Relaxed point defects in Na2Ti4O9 (C2/m)

Each is one defect in a periodic cell, named by the atoms that it adds and removes. Nearby atoms may have rearranged, and its site needn't be the most stable one. Unless it was free, the lattice is the bulk crystal's, which may come from another functional.

One interstitial He atom (HeNa10O45Ti20), relaxed in r2SCAN with the lattice free:
76
Lattice="-7.4909 -5.6299 0.1888 1.9379 -7.5062 -6.2823 -9.4292 -16.8894 6.4711" pbc="T T T"
Ti -3.896 -13.145 -5.201
O -3.571 -11.259 -5.098
Na -6.438 -15.008 -4.539
O -2.249 -13.139 -3.963
Ti -1.721 -11.258 -4.034
O -2.259 -9.38 -3.953
Ti -1.695 -7.508 -4.039
O -4.881 -13.276 -3.564
O -4.887 -9.244 -3.56
He -5.928 -11.265 -2.886
O -0.605 -7.536 -2.55
O -8.076 -20.635 -2.377
O -8.091 -16.889 -2.377
O -3.226 -15.019 -2.166
O -3.262 -11.264 -2.189
Ti -3.801 -16.885 -2.071
Ti -3.808 -13.147 -2.072
Ti -3.811 -9.379 -2.068
O -3.246 -7.5 -2.137
Na -6.555 -18.763 -1.364
Na -6.564 -14.997 -1.394
Na -6.553 -7.527 -1.392
Na -6.727 -11.258 -1.138
O -1.949 -5.629 -0.972
Ti -1.631 -3.743 -0.894
O -9.457 -22.519 -0.783
O -9.477 -18.763 -0.799
O -4.989 -16.867 -0.777
O -9.489 -15.024 -0.786
O -4.993 -13.143 -0.775
O -5.008 -9.405 -0.784
O -4.981 -5.615 -0.774
Ti -9.101 -20.631 -0.736
Ti -9.106 -16.89 -0.724
Ti -9.12 -13.147 -0.716
O -12.483 -26.28 -0.583
O -7.473 -20.641 0.18
O -7.473 -16.895 0.179
O -7.473 -13.153 0.19
O -7.482 -9.366 0.199
O -2.481 -3.749 0.94
O -9.942 -24.395 1.135
O -9.959 -20.631 1.13
O -9.96 -16.898 1.125
Ti -5.824 -16.892 1.076
O -9.943 -13.146 1.136
Ti -5.836 -13.149 1.086
O -5.485 -11.262 1.147
Ti -5.831 -9.373 1.085
O -5.434 -7.518 1.115
O -5.469 -15.015 1.159
Ti -13.327 -26.259 1.28
O -12.928 -24.382 1.308
Na -8.496 -22.514 1.521
Na -8.374 -18.762 1.744
Na -8.365 -15.022 1.741
Na -8.395 -11.261 1.767
Ti -11.13 -20.638 2.444
Ti -11.145 -16.893 2.42
Ti -11.131 -13.138 2.429
O -11.683 -22.518 2.53
O -11.702 -18.764 2.528
O -11.691 -15.017 2.525
O -6.861 -13.141 2.739
O -6.849 -9.37 2.738
O -14.337 -22.527 2.92
O -10.034 -20.612 3.923
O -10.028 -16.9 3.896
O -12.677 -20.642 4.313
O -12.684 -16.886 4.31
Ti -13.23 -22.517 4.396
Ti -13.242 -18.765 4.4
Na -8.494 -15.006 4.913
O -11.422 -18.759 5.499
Ti -11.038 -16.899 5.538
O -16.896 -22.516 6.639
